Relaxed structures from a DFT study of Ni on Ge's site in GeSi3 (P-4m2)

They can include metastable forms and reference structures, such as a clean host or a free molecule. Learned potentials proposed many of the starting structures, and made any amorphous part.

A periodic cell (Ge11NiSi36, charge -2), relaxed in HSE06:
48
Lattice="-3.8855 -7.7711 -5.4926 3.8855 -7.7711 5.4926 -7.7711 3.8855 5.4926" pbc="T T T"
Si -3.924 -6.156 -4.086
Si -1.949 -9.709 -2.733
Si -5.823 -5.822 -2.738
Si -1.98 -5.827 -2.749
Si -1.941 -11.692 -1.431
Si -5.852 -7.762 -1.388
Si -1.918 -7.764 -1.396
Si -5.806 -3.872 -1.392
Si -1.92 -3.847 -1.429
Ge -7.784 -3.884 -0.054
Ge -0.025 -11.848 0.021
Ge -7.784 -7.771 0.028
Ge -3.881 -7.765 -0.005
Ge 0.005 -7.769 0.02
Ge -3.856 -3.867 -0.002
Si 0.02 -9.792 1.381
Si -3.893 -9.719 1.392
Si -7.779 -5.803 1.4
Si -3.891 -5.822 1.399
Si -0.004 -5.743 1.363
Si -7.792 -1.966 1.397
Si -3.873 -1.916 1.399
Si 0.047 -1.609 1.374
Si -1.932 -9.718 2.729
Si 1.938 -9.659 2.746
Si 1.905 -5.87 2.737
Si -1.939 -5.82 2.737
Si -5.836 -1.934 2.742
Si -1.896 -1.911 2.728
Si -5.818 -9.789 2.762
Si -5.842 -5.849 2.758
Si -5.862 -7.825 4.083
Si -1.964 -7.775 4.085
Si -5.828 -3.887 4.087
Si -1.936 -3.871 4.076
Si -5.827 0.03 4.075
Si -5.939 -11.703 4.174
Si 2.055 -7.749 4.164
Ge 0.021 -7.789 5.42
Ge -3.914 -7.784 5.489
Ge -3.879 -3.887 5.497
Ge 0.012 -3.902 5.488
Ge -7.762 0.188 5.497
Si 0.012 -5.871 6.864
Si -3.878 -5.842 6.901
Si -3.893 -1.95 6.917
Si -1.905 -5.794 8.221
Ni -3.888 -3.867 10.897

A periodic cell (Ge11NiSi36, charge -4), relaxed in HSE06:
48
Lattice="-3.8855 -7.7711 -5.4926 3.8855 -7.7711 5.4926 -7.7711 3.8855 5.4926" pbc="T T T"
Si -2.015 -9.735 -2.773
Si -5.758 -5.796 -2.791
Si -2.015 -5.77 -2.76
Si -1.935 -7.752 -1.46
Si -1.923 -11.671 -1.407
Si -5.82 -7.758 -1.447
Si -5.836 -3.882 -1.39
Si -1.894 -3.851 -1.395
Ni 0.009 -15.514 0.015
Ge -7.757 -7.765 0.003
Ge -3.87 -7.759 -0.02
Ge -0.019 -7.746 -0.002
Ge -7.823 -3.856 -0.046
Ge -3.867 -3.852 -0.008
Ge -0.034 -11.686 0.085
Ge 0.003 -3.814 0.086
Si 0.016 -13.767 1.272
Si 0.015 -1.723 1.258
Si -3.903 -9.7 1.399
Si 0.009 -9.699 1.39
Si -7.803 -5.795 1.396
Si -3.889 -5.812 1.393
Si 0.018 -5.803 1.398
Si -7.806 -1.944 1.416
Si -3.859 -1.906 1.399
Si -1.944 -9.703 2.747
Si -1.865 -1.95 2.703
Si -5.825 -1.915 2.74
Si -5.818 -9.772 2.797
Si 1.922 -9.641 2.79
Si 1.929 -5.901 2.8
Si -5.847 -5.835 2.751
Si -1.942 -5.834 2.754
Si -5.88 -7.786 4.109
Si -1.951 -7.774 4.117
Si -5.826 -3.873 4.089
Si -1.954 -3.873 4.087
Si -5.847 0.029 4.104
Si -6.03 -11.652 4.24
Si 2.175 -7.782 4.225
Ge 0.077 -7.766 5.423
Ge -3.914 -7.757 5.507
Ge -3.887 -3.886 5.524
Ge 0.005 -3.895 5.498
Si 0.012 -5.855 6.896
Si -3.889 -5.831 6.943
Si -3.889 -1.93 6.932
Si -1.912 -5.758 8.282

A periodic cell (Ge11NiSi36, charge -3, net moment 1 μB), relaxed in HSE06:
48
Lattice="-3.8855 -7.7711 -5.4926 3.8855 -7.7711 5.4926 -7.7711 3.8855 5.4926" pbc="T T T"
Si -5.784 -5.797 -2.757
Si -1.994 -9.72 -2.749
Si -2.001 -5.784 -2.742
Si -1.928 -11.673 -1.411
Si -5.837 -7.753 -1.418
Si -1.928 -7.754 -1.429
Si -5.818 -3.869 -1.384
Si -1.897 -3.842 -1.402
Ge -3.875 -11.665 0.007
Ge -7.77 -7.759 0.019
Ge -3.877 -7.753 -0.012
Ge -0.011 -7.756 0.011
Ge -7.795 -3.862 -0.037
Ge -3.855 -3.851 -0.001
Ge -0.028 -11.759 0.066
Ge 0.013 -3.762 0.06
Si -0.004 -13.838 1.343
Si 0.023 -1.671 1.31
Si -3.892 -9.7 1.396
Si 0.013 -9.739 1.383
Si -7.797 -5.793 1.407
Si -3.891 -5.81 1.399
Si 0.007 -5.778 1.385
Si -7.801 -1.948 1.42
Si -3.863 -1.909 1.41
Si -1.934 -9.705 2.743
Si -1.941 -5.82 2.749
Si -5.829 -1.918 2.748
Si -1.877 -1.932 2.726
Si -5.811 -9.763 2.778
Si 1.924 -9.651 2.768
Si 1.916 -5.875 2.775
Si -5.846 -5.835 2.757
Si -5.874 -7.794 4.102
Si -1.963 -7.767 4.103
Si -5.828 -3.875 4.093
Si -1.948 -3.869 4.092
Si -5.837 0.036 4.093
Si -5.96 -11.664 4.196
Si 2.088 -7.766 4.186
Ge 0.036 -7.777 5.431
Ge -3.917 -7.768 5.505
Ge -3.885 -3.88 5.521
Si 0.017 -5.86 6.886
Si -3.885 -5.832 6.927
Si -3.891 -1.929 6.93
Si -1.907 -5.77 8.252
Ni -3.884 -3.856 10.924

A periodic cell (Ge11NiSi36, charge -2, net moment 2 μB), relaxed in HSE06:
48
Lattice="-3.8855 -7.7711 -5.4926 3.8855 -7.7711 5.4926 -7.7711 3.8855 5.4926" pbc="T T T"
Ni -3.882 -7.767 -5.472
Si -1.974 -9.733 -2.734
Si -5.8 -5.809 -2.743
Si -1.972 -5.796 -2.732
Si -1.916 -11.689 -1.408
Si -5.837 -7.762 -1.411
Si -1.928 -7.765 -1.42
Si -5.867 -3.879 -1.378
Si -1.923 -3.853 -1.394
Ge 0.005 -11.753 0.038
Ge -3.878 -7.763 -0.01
Ge -0.001 -7.772 0.003
Ge -7.879 -3.876 -0.043
Ge -3.888 -3.864 0.001
Ge 0.004 -3.791 0.043
Si 0.007 -13.774 1.389
Si 0.011 -9.751 1.382
Si -3.88 -9.714 1.386
Si -7.806 -5.807 1.392
Si -3.887 -5.821 1.396
Si 0.006 -5.799 1.383
Si -7.802 -1.955 1.397
Si -3.865 -1.92 1.401
Si 0.002 -1.764 1.381
Si -5.823 -9.747 2.731
Si -1.932 -9.722 2.742
Si 1.936 -5.866 2.745
Si -5.847 -5.836 2.736
Si -1.934 -5.837 2.747
Si -5.835 -1.926 2.728
Si -1.913 -1.952 2.755
Si -6.036 -11.659 4.112
Si -5.847 -7.796 4.072
Si -1.907 -7.785 4.096
Si 2.159 -7.781 4.117
Si -5.831 -3.881 4.071
Si -1.945 -3.896 4.097
Si -5.851 0.026 4.073
Ge 0.109 -7.781 5.435
Ge -3.884 -7.787 5.473
Ge -3.895 -3.893 5.5
Ge 0.018 -3.905 5.492
Ge -3.9 0.011 5.485
Si -3.886 -5.854 6.885
Si 0.025 -5.86 6.882
Si -3.892 -1.931 6.885
Si -5.832 -5.804 8.231
Si -1.929 -5.799 8.217

A periodic cell (Ge11NiSi36, charge -1, net moment 3 μB), relaxed in HSE06:
48
Lattice="-3.8855 -7.7711 -5.4926 3.8855 -7.7711 5.4926 -7.7711 3.8855 5.4926" pbc="T T T"
Ni -3.876 -7.768 -5.453
Si -1.974 -9.72 -2.77
Si -5.809 -5.824 -2.77
Si -1.97 -5.821 -2.77
Si -1.937 -11.665 -1.415
Si -5.835 -7.768 -1.423
Si -1.944 -7.772 -1.427
Si -5.841 -3.891 -1.403
Si -1.937 -3.879 -1.414
Ge -3.879 -11.661 0.001
Ge -3.888 -7.772 -0.012
Ge -7.817 -3.884 -0.024
Ge -3.884 -3.879 -0.006
Si -0.003 -13.682 1.332
Si -0.004 -1.86 1.325
Si -3.891 -9.714 1.4
Si 0.01 -9.719 1.406
Si -7.784 -5.82 1.392
Si -3.882 -5.83 1.391
Si 0.014 -5.83 1.404
Si -7.78 -1.951 1.397
Si -3.874 -1.931 1.39
Si -1.941 -9.719 2.746
Si -5.832 -5.829 2.736
Si -1.937 -5.83 2.746
Si -5.825 -1.94 2.731
Si -1.919 -1.945 2.725
Si -5.832 -9.741 2.763
Si 1.948 -9.688 2.766
Si 1.95 -5.859 2.769
Si -5.83 -7.777 4.076
Si -1.932 -7.776 4.09
Si -5.824 -3.884 4.08
Si -1.941 -3.883 4.086
Si -5.833 0.007 4.073
Si -5.969 -11.656 4.166
Si 2.096 -7.775 4.179
Ge -7.769 -7.791 5.493
Ge -3.885 -7.775 5.491
Ge 0.046 -7.769 5.466
Ge -7.774 -3.888 5.483
Ge -3.885 -3.887 5.501
Ge -7.769 0.018 5.492
Ge -3.889 0 5.488
Si -3.887 -5.836 6.9
Si -0.002 -5.837 6.895
Si -3.887 -1.939 6.899
Si -1.947 -5.799 8.252

A periodic cell (Ge11NiSi36, charge -4), relaxed in DD-RSH-CAM:
48
Lattice="-3.8855 -7.7711 -5.4926 3.8855 -7.7711 5.4926 -7.7711 3.8855 5.4926" pbc="T T T"
Si -2.021 -9.743 -2.767
Si -5.76 -5.802 -2.783
Si -2.02 -5.772 -2.749
Si -5.824 -7.77 -1.454
Si -1.93 -7.756 -1.465
Si -1.925 -11.689 -1.413
Si -5.834 -3.889 -1.39
Si -1.887 -3.851 -1.399
Ge -7.759 -7.754 0.007
Ge -3.87 -7.753 -0.024
Ge -0.014 -7.716 -0.005
Ge -7.818 -3.852 -0.039
Ge -3.861 -3.847 -0.008
Ge -0.041 -11.673 0.089
Ge 0.011 -3.777 0.086
Si 0.012 -13.75 1.288
Si 0.022 -1.679 1.261
Si -3.91 -9.697 1.401
Si 0.003 -9.676 1.385
Si -7.805 -5.789 1.411
Si -3.885 -5.808 1.396
Si 0.017 -5.773 1.406
Si -7.814 -1.938 1.428
Si -3.858 -1.901 1.403
Si -1.947 -9.714 2.745
Si -1.857 -1.958 2.698
Si -5.826 -1.929 2.74
Si -5.824 -9.796 2.799
Si 1.914 -9.648 2.783
Si -5.843 -5.854 2.753
Si 1.93 -5.916 2.797
Si -1.941 -5.843 2.756
Si -5.892 -7.806 4.104
Si -1.958 -7.787 4.111
Si -5.823 -3.886 4.081
Si -1.957 -3.885 4.082
Si -5.845 0.019 4.092
Si -6.021 -11.671 4.238
Si 2.175 -7.793 4.216
Ge 0.077 -7.769 5.412
Ni -7.759 -11.591 5.495
Ge -3.923 -7.756 5.507
Ge -3.888 -3.888 5.53
Ge 0.004 -3.896 5.499
Si 0.02 -5.861 6.891
Si -3.891 -1.926 6.934
Si -3.886 -5.834 6.952
Si -1.9 -5.768 8.278

A periodic cell (Ge11NiSi36, charge -3, net moment 1 μB), relaxed in DD-RSH-CAM:
48
Lattice="-3.8855 -7.7711 -5.4926 3.8855 -7.7711 5.4926 -7.7711 3.8855 5.4926" pbc="T T T"
Si -2.002 -9.732 -2.756
Si -5.785 -5.791 -2.751
Si -1.992 -5.77 -2.734
Si -1.932 -11.67 -1.411
Si -5.827 -7.757 -1.426
Si -1.936 -7.755 -1.445
Si -5.828 -3.874 -1.374
Si -1.893 -3.849 -1.391
Ge -3.882 -11.661 0.01
Ge -7.759 -7.764 0.017
Ge -3.872 -7.756 -0.015
Ge -0.019 -7.76 0.002
Ge -7.787 -3.857 -0.01
Ge -3.857 -3.858 0.003
Ge -0.029 -11.709 0.059
Ge 0.018 -3.813 0.064
Si 0.008 -1.774 1.316
Si 0.008 -13.719 1.368
Si -3.888 -9.693 1.399
Si -0.001 -9.726 1.379
Si -7.796 -5.802 1.414
Si -3.886 -5.816 1.404
Si 0.003 -5.801 1.385
Si -7.799 -1.936 1.43
Si -3.863 -1.917 1.413
Si -1.882 -1.946 2.73
Si -5.803 -9.747 2.773
Si -1.94 -9.707 2.755
Si 1.911 -9.675 2.757
Si 1.909 -5.875 2.773
Si -5.841 -5.829 2.757
Si -1.94 -5.822 2.757
Si -5.824 -1.916 2.75
Si -5.867 -7.781 4.101
Si -1.961 -7.767 4.106
Si 2.024 -7.789 4.132
Si -5.829 -3.872 4.091
Si -1.956 -3.87 4.096
Si -5.828 0.031 4.095
Si -5.89 -11.651 4.152
Ge 0.031 -7.777 5.443
Ge -3.914 -7.762 5.51
Ge -3.89 -3.884 5.525
Si 0.019 -5.856 6.892
Si -3.886 -5.828 6.935
Si -3.889 -1.934 6.935
Si -1.902 -5.775 8.256
Ni -3.885 -3.82 10.888

A periodic cell (Ge11NiSi36, charge -2, net moment 2 μB), relaxed in DD-RSH-CAM:
48
Lattice="-3.8855 -7.7711 -5.4926 3.8855 -7.7711 5.4926 -7.7711 3.8855 5.4926" pbc="T T T"
Si -1.998 -9.74 -2.745
Si -5.839 -5.798 -2.722
Si -1.989 -5.782 -2.727
Si -1.925 -11.675 -1.408
Si -5.841 -7.771 -1.42
Si -1.932 -7.762 -1.44
Si -5.83 -3.872 -1.374
Si -1.902 -3.863 -1.388
Ge -0.015 -11.695 0.048
Ge -3.873 -7.757 -0.032
Ge -0.012 -7.765 0.005
Ge -7.788 -3.876 -0.014
Ge -3.863 -3.873 0.005
Ge 0.015 -3.836 0.047
Si -0.04 -13.636 1.439
Si -3.874 -9.695 1.369
Si 0.006 -9.723 1.385
Si -7.814 -5.828 1.4
Si -3.891 -5.83 1.398
Si 0.006 -5.811 1.387
Si -7.821 -1.942 1.406
Si -3.884 -1.928 1.404
Si -0.023 -1.853 1.371
Si -5.8 -9.731 2.712
Si -1.939 -9.715 2.742
Si -5.854 -5.845 2.739
Si -1.942 -5.83 2.746
Si -1.926 -1.958 2.746
Si -5.849 -1.946 2.732
Si 1.926 -9.69 2.761
Si 1.919 -5.874 2.773
Si -5.782 -11.68 3.993
Si -5.862 -7.799 4.08
Si -1.943 -7.776 4.089
Si 2.056 -7.794 4.141
Si -5.84 -3.894 4.077
Si -1.963 -3.888 4.095
Si -5.842 0.003 4.072
Ge 0.048 -7.793 5.433
Ni -7.623 -11.596 5.479
Ge -3.906 -7.776 5.482
Ge -3.902 -3.898 5.509
Ge 0.003 -3.899 5.49
Ge -3.897 -0.009 5.491
Si 0.016 -5.872 6.865
Si -3.902 -5.848 6.904
Si -3.903 -1.946 6.91
Si -1.912 -5.84 8.191

A periodic cell (Ge11NiSi36, net moment 2 μB), relaxed in DD-RSH-CAM:
48
Lattice="-3.8855 -7.7711 -5.4926 3.8855 -7.7711 5.4926 -7.7711 3.8855 5.4926" pbc="T T T"
Ni -3.883 -7.726 -5.436
Si -5.86 -5.816 -2.721
Si -1.952 -11.701 -1.419
Si -5.833 -7.772 -1.39
Si -1.927 -7.774 -1.404
Si -5.83 -3.864 -1.374
Si -1.936 -3.842 -1.4
Ge -3.873 -7.762 -0.013
Ge -7.803 -3.886 -0.039
Ge -3.871 -3.877 0
Si -3.882 -9.712 1.38
Si 0.004 -9.747 1.4
Si -7.78 -5.822 1.391
Si -3.892 -5.826 1.397
Si -0.001 -5.802 1.397
Si -7.775 -1.946 1.385
Si -3.885 -1.926 1.394
Si -0.003 -13.531 1.544
Si 0.002 -1.95 1.494
Si -5.809 -9.752 2.721
Si -1.945 -9.725 2.73
Si -5.839 -5.837 2.733
Si -1.948 -5.826 2.733
Si -5.833 -1.935 2.727
Si -9.7 -5.845 2.765
Si -1.956 -1.951 2.762
Si -9.683 -1.923 2.771
Si -5.894 -11.663 4.096
Si -5.831 -7.802 4.055
Si -1.945 -7.778 4.08
Si 2.009 -7.781 4.094
Si -5.823 -3.888 4.067
Si -1.953 -3.904 4.1
Si -5.821 0.023 4.058
Ge 0.028 -7.787 5.426
Ge -7.773 -7.834 5.451
Ge -3.897 -7.78 5.466
Ge -7.756 -3.884 5.482
Ge -3.895 -3.893 5.493
Ge 0.003 -3.894 5.483
Ge -3.898 -0.003 5.492
Ge -7.758 0.064 5.461
Si 0 -5.857 6.866
Si -3.88 -5.848 6.885
Si -3.883 -1.947 6.894
Si -5.827 -5.817 8.208
Si -1.924 -5.804 8.209
Si -5.839 -1.974 8.212

A periodic cell (Ge11NiSi36, charge -1, net moment 3 μB), relaxed in DD-RSH-CAM:
48
Lattice="-3.8855 -7.7711 -5.4926 3.8855 -7.7711 5.4926 -7.7711 3.8855 5.4926" pbc="T T T"
Ni -3.882 -7.752 -5.411
Si -1.944 -9.74 -2.731
Si -5.836 -5.807 -2.734
Si -1.931 -5.795 -2.725
Si -1.939 -11.691 -1.415
Si -5.829 -7.771 -1.415
Si -1.929 -7.77 -1.422
Si -5.835 -3.875 -1.379
Si -1.925 -3.852 -1.397
Ge -3.873 -7.764 -0.02
Ge -7.807 -3.879 -0.034
Ge -3.871 -3.878 0.002
Si -3.882 -9.706 1.38
Si 0.003 -9.732 1.387
Si -7.786 -5.822 1.386
Si -3.888 -5.829 1.395
Si 0.001 -5.814 1.389
Si -7.784 -1.945 1.389
Si -3.878 -1.926 1.391
Si 0.007 -13.545 1.484
Si 0 -1.965 1.463
Si -5.81 -9.746 2.728
Si -1.942 -9.724 2.735
Si 1.933 -9.699 2.732
Si 1.931 -5.86 2.733
Si -5.84 -5.835 2.733
Si -1.944 -5.83 2.74
Si -5.83 -1.933 2.727
Si -1.945 -1.966 2.761
Si -5.904 -11.655 4.095
Si -5.839 -7.795 4.059
Si -1.947 -7.781 4.081
Si 2.026 -7.781 4.094
Si -5.824 -3.885 4.067
Si -1.96 -3.901 4.102
Si -5.827 0.022 4.057
Ge 0.034 -7.781 5.429
Ge -7.774 -7.802 5.478
Ge -3.901 -7.775 5.475
Ge -7.765 -3.883 5.485
Ge -3.898 -3.896 5.507
Ge 0.004 -3.894 5.488
Ge -7.757 0.035 5.486
Ge -3.892 -0.002 5.483
Si 0.006 -5.856 6.87
Si -3.888 -5.848 6.896
Si -3.885 -1.939 6.894
Si -1.924 -5.798 8.218

A periodic cell (Ge11NiSi36, net moment 2 μB), relaxed in HSE06:
48
Lattice="-3.8855 -7.7711 -5.4926 3.8855 -7.7711 5.4926 -7.7711 3.8855 5.4926" pbc="T T T"
Si -1.948 -9.7 -2.754
Si -5.83 -5.845 -2.752
Si -1.948 -11.668 -1.417
Si -5.841 -7.771 -1.389
Si -1.939 -7.772 -1.394
Si -5.829 -3.887 -1.409
Si -1.955 -3.874 -1.416
Ge -3.889 -7.77 0.004
Ge -7.797 -3.891 -0.023
Ge -3.89 -3.88 0.002
Si -0.011 -13.743 1.393
Si -3.889 -9.723 1.399
Si 0.012 -9.744 1.413
Si -7.776 -5.82 1.398
Si -3.888 -5.828 1.4
Si 0.007 -5.8 1.405
Si -7.774 -1.95 1.388
Si -3.885 -1.93 1.396
Si 0.003 -1.794 1.384
Si -5.833 -9.735 2.748
Si -1.94 -9.721 2.739
Si -5.834 -5.832 2.745
Si -1.94 -5.823 2.74
Si -9.72 -1.957 2.731
Si -5.834 -1.941 2.737
Si -1.936 -1.922 2.735
Si -5.918 -11.663 4.135
Si -5.822 -7.789 4.078
Si -1.929 -7.774 4.081
Si -5.826 -3.885 4.082
Si -1.933 -3.881 4.078
Si -5.828 0.01 4.077
Si 2.044 -7.763 4.154
Ge -7.769 -7.855 5.473
Ge -3.877 -7.777 5.483
Ge 0.029 -7.772 5.473
Ge -7.765 -3.886 5.489
Ge -3.88 -3.885 5.484
Ge 0.005 -3.89 5.488
Ge -3.898 0.001 5.504
Ge -7.774 0.083 5.468
Si -3.882 -5.832 6.886
Si -0.003 -5.832 6.89
Si -3.888 -1.95 6.894
Si -5.815 -5.813 8.243
Si -1.946 -5.815 8.236
Si -5.825 -1.954 8.241
Ni -3.874 -3.88 10.955

A periodic cell (Ge11NiSi36, charge -1, net moment 1 μB), relaxed in HSE06:
48
Lattice="-3.8855 -7.7711 -5.4926 3.8855 -7.7711 5.4926 -7.7711 3.8855 5.4926" pbc="T T T"
Si -3.856 -6.068 -4.051
Si -1.923 -9.712 -2.711
Si -5.81 -5.841 -2.739
Si -1.93 -5.825 -2.721
Si -1.935 -11.696 -1.419
Si -5.841 -7.765 -1.377
Si -1.918 -7.77 -1.377
Si -5.854 -3.884 -1.396
Si -1.95 -3.846 -1.409
Ge 0.001 -11.82 0.001
Ge -7.788 -7.76 0.012
Ge -3.881 -7.772 0.014
Ge -7.847 -3.885 -0.039
Ge -3.896 -3.87 0.004
Ge -0.005 -3.724 0
Si 0.004 -9.785 1.378
Si -3.896 -9.732 1.403
Si -7.777 -5.808 1.4
Si -3.887 -5.823 1.403
Si -0.006 -5.761 1.371
Si -7.772 -1.954 1.39
Si -3.862 -1.917 1.396
Si 0.054 -1.7 1.432
Si -1.937 -9.727 2.732
Si -5.836 -5.837 2.748
Si -1.936 -5.824 2.737
Si -5.823 -1.929 2.734
Si -1.909 -1.916 2.747
Si -5.841 -9.76 2.751
Si 2.059 -7.764 4.048
Si -5.834 -7.806 4.075
Si -1.911 -7.779 4.078
Si -5.823 -3.881 4.077
Si -1.93 -3.882 4.078
Si -5.839 0.026 4.077
Si -6.019 -11.672 4.163
Ge 0.073 -7.771 5.442
Ge -3.874 -7.786 5.468
Ni 3.79 -7.769 5.474
Ge -7.757 -3.884 5.503
Ge -3.878 -3.888 5.482
Ge 0.014 -3.899 5.486
Si -3.877 -5.846 6.875
Si 0.013 -5.844 6.885
Si -3.892 -1.943 6.884
Si -5.838 -5.818 8.198
Si -1.936 -5.8 8.232
Si -5.852 -1.952 8.198

A periodic cell (Ge11NiSi36, charge -2, net moment 2 μB), relaxed in HSE06:
48
Lattice="-3.8855 -7.7711 -5.4926 3.8855 -7.7711 5.4926 -7.7711 3.8855 5.4926" pbc="T T T"
Si -1.997 -9.717 -2.762
Si -1.997 -5.809 -2.759
Si -5.823 -5.812 -2.739
Si -1.926 -11.667 -1.419
Si -5.844 -7.765 -1.406
Si -1.932 -7.762 -1.427
Si -5.853 -3.876 -1.389
Si -1.931 -3.875 -1.402
Ge -0.009 -11.733 0.038
Ge -3.876 -7.759 -0.019
Ge -0.007 -7.771 0.009
Ni -11.527 -3.878 0.016
Ge -7.842 -3.873 -0.045
Ge -3.889 -3.87 0.001
Ge -0.009 -3.811 0.041
Si -0.045 -13.759 1.376
Si -3.874 -9.706 1.374
Si 0.029 -9.739 1.404
Si -7.811 -5.808 1.387
Si -3.894 -5.824 1.397
Si 0.022 -5.809 1.407
Si -7.813 -1.949 1.392
Si -3.889 -1.927 1.405
Si -0.047 -1.778 1.364
Si -5.807 -9.731 2.713
Si -1.931 -9.715 2.737
Si -5.856 -5.837 2.74
Si -1.94 -5.836 2.746
Si -5.854 -1.93 2.735
Si 1.96 -9.679 2.778
Si 1.956 -5.88 2.783
Si -1.938 -1.951 2.755
Si -5.935 -11.659 4.047
Si -5.851 -7.796 4.079
Si -1.909 -7.78 4.095
Si -5.84 -3.884 4.078
Si -1.95 -3.894 4.093
Si -5.857 0.023 4.079
Si 2.171 -7.786 4.202
Ge 0.095 -7.788 5.441
Ge -3.886 -7.778 5.474
Ge -3.896 -3.898 5.497
Ge 0.013 -3.9 5.486
Ge -3.906 0.004 5.492
Si 0.016 -5.862 6.87
Si -3.888 -5.85 6.892
Si -3.893 -1.941 6.891
Si -1.918 -5.814 8.204

A periodic cell (Ge11NiSi36), relaxed in HSE06:
48
Lattice="-3.8855 -7.7711 -5.4926 3.8855 -7.7711 5.4926 -7.7711 3.8855 5.4926" pbc="T T T"
Si -3.868 -6.033 -4.017
Si -1.937 -9.713 -2.693
Si -5.825 -5.832 -2.717
Si -1.933 -5.816 -2.701
Si -1.909 -11.692 -1.396
Si -5.851 -7.762 -1.372
Si -1.924 -7.765 -1.367
Si -5.909 -3.879 -1.378
Si -1.974 -3.848 -1.38
Ge -3.855 -11.669 0
Ge -3.89 -7.762 0.012
Ge -7.956 -3.878 -0.024
Ge -3.931 -3.868 0.024
Ge -0.018 -3.731 0.013
Ni -0.027 -0.004 0.023
Si 0.019 -9.784 1.388
Si -3.873 -9.723 1.391
Si -7.816 -5.812 1.394
Si -3.891 -5.826 1.414
Si 0.008 -5.774 1.384
Si -7.801 -1.94 1.384
Si -3.862 -1.922 1.414
Si 0.012 -1.734 1.481
Si -5.85 -9.718 2.684
Si -1.924 -9.734 2.735
Si -5.855 -5.832 2.73
Si -1.923 -5.825 2.739
Si -5.845 -1.927 2.721
Si -1.935 -1.937 2.787
Si -6.1 -11.656 4.025
Si 2.195 -7.772 4.003
Si -5.818 -7.801 4.052
Si -1.836 -7.786 4.067
Si -5.833 -3.882 4.063
Si -1.921 -3.901 4.099
Si -5.873 0.029 4.062
Ge -3.834 -7.803 5.426
Ge -7.735 -7.93 5.5
Ge 0.182 -7.777 5.467
Ge -7.753 -3.888 5.506
Ge -3.889 -3.892 5.464
Ge -3.93 0.028 5.474
Si -3.886 -5.867 6.822
Si -3.896 -1.927 6.832
Si 0.03 -5.838 6.887
Si -5.802 -5.854 8.189
Si -1.964 -5.832 8.176
Si -5.811 -1.928 8.192

A periodic cell (Ge11NiSi36), relaxed in DD-RSH-CAM:
48
Lattice="-3.8855 -7.7711 -5.4926 3.8855 -7.7711 5.4926 -7.7711 3.8855 5.4926" pbc="T T T"
Si -3.894 -6.012 -3.978
Si -1.95 -9.707 -2.683
Si -5.84 -5.822 -2.686
Si -1.943 -5.811 -2.685
Si -1.911 -11.689 -1.388
Si -5.858 -7.764 -1.359
Si -1.917 -7.762 -1.358
Si -5.926 -3.87 -1.358
Si -1.983 -3.849 -1.361
Ge -3.855 -11.672 0.015
Ge -3.887 -7.755 0.018
Ni -11.606 -3.865 0.043
Ge -7.975 -3.885 -0.008
Ge -3.945 -3.87 0.047
Ge -0.023 -3.736 0.032
Si 0.027 -9.777 1.419
Si -3.869 -9.716 1.4
Si -7.825 -5.816 1.417
Si -3.892 -5.828 1.438
Si 0.019 -5.777 1.42
Si -7.819 -1.94 1.396
Si -3.878 -1.918 1.434
Si -0.012 -1.738 1.492
Si -5.844 -9.72 2.681
Si -1.925 -9.736 2.748
Si -5.861 -5.832 2.747
Si -5.863 -1.926 2.73
Si -1.921 -5.824 2.757
Si -1.95 -1.936 2.8
Si -6.096 -11.665 3.995
Si -5.817 -7.809 4.056
Si -1.828 -7.788 4.075
Si 2.242 -7.784 4.06
Si -5.83 -3.879 4.071
Si -1.922 -3.898 4.111
Si -5.882 0.029 4.066
Ge -3.832 -7.805 5.434
Ge -7.735 -7.923 5.515
Ge 0.196 -7.784 5.469
Ge -7.746 -3.885 5.522
Ge -3.889 -3.895 5.484
Ge -3.942 0.029 5.485
Si -3.885 -5.876 6.842
Si -3.9 -1.924 6.85
Si 0.037 -5.85 6.896
Si -5.791 -5.848 8.219
Si -1.95 -5.841 8.171
Si -5.798 -1.945 8.231

A periodic cell (Ge11NiSi36, charge -1, net moment 1 μB), relaxed in DD-RSH-CAM:
48
Lattice="-3.8855 -7.7711 -5.4926 3.8855 -7.7711 5.4926 -7.7711 3.8855 5.4926" pbc="T T T"
Si -5.808 -5.819 -2.737
Si -1.946 -11.695 -1.419
Si -5.83 -7.769 -1.401
Si -1.923 -7.768 -1.409
Si -5.822 -3.881 -1.382
Si -1.928 -3.846 -1.407
Ge -0.015 -11.762 -0.005
Ge -7.765 -7.773 0.016
Ge -3.873 -7.767 -0.008
Ge -7.782 -3.879 -0.02
Ge -3.866 -3.877 0.007
Si -0.011 -9.768 1.365
Si -3.887 -9.71 1.393
Si -7.758 -5.816 1.402
Si -3.884 -5.831 1.403
Si -0.01 -5.78 1.362
Si -7.754 -1.945 1.401
Si -3.863 -1.924 1.398
Si 0.042 -13.695 1.466
Si 0.046 -1.841 1.456
Si -1.941 -9.729 2.738
Si -1.938 -5.821 2.739
Si 1.907 -5.832 2.7
Si -5.811 -1.928 2.745
Si -5.807 -9.756 2.757
Si -9.684 -5.842 2.771
Si -5.827 -5.834 2.756
Si -9.681 -1.92 2.771
Si -1.915 -1.946 2.753
Si 1.862 -7.778 3.987
Si -5.889 -11.662 4.15
Si -5.845 -7.798 4.076
Si -1.968 -7.778 4.076
Si -5.817 -3.88 4.083
Si -1.943 -3.89 4.094
Si -5.813 0.026 4.078
Ge -0.016 -7.777 5.447
Ni 3.739 -7.767 5.433
Ge -3.906 -7.775 5.485
Ge -7.765 -3.886 5.489
Ge -3.88 -3.893 5.504
Ge 0.007 -3.892 5.494
Ge -7.761 0.104 5.488
Si -3.872 -5.84 6.903
Si 0.018 -5.85 6.881
Si -3.877 -1.95 6.909
Si -5.857 -5.836 8.187
Si -1.908 -5.793 8.24
